Relaxed structures: Co2Al5 with Fe on 2 of 8 Co sites and Ga on 10 of 20 Al sites

The cell and atoms relaxed within their starting symmetry. The learned potential PET-MAD chose the sites of any additives.

The crystal (Al10Co6Fe2Ga10), relaxed in r2SCAN:
{"group": "Amm2", "cell": {"a": 7.616, "b": 7.596, "c": 13.221}, "sites": [["Al", "4c", 0.2443, 0, 0.9995], ["Al", "8f", 0.1875, 0.206, 0.5958], ["Al", "8f", 0.3135, 0.2076, 0.4035], ["Co", "2a", 0, 0, 0.1269], ["Co", "2a", 0, 0, 0.6703], ["Co", "2b", 0.5, 0, 0.3279], ["Co", "2b", 0.5, 0, 0.8735], ["Co", "4d", 0, 0.1934, 0.9361], ["Fe", "4e", 0.5, 0.1849, 0.0641], ["Ga", "2a", 0, 0, 0.468], ["Ga", "2b", 0.5, 0, 0.5341], ["Ga", "4c", 0.1953, 0, 0.8058], ["Ga", "4c", 0.2987, 0, 0.1958], ["Ga", "4d", 0, 0.2049, 0.266], ["Ga", "4e", 0.5, 0.2024, 0.7339]]}
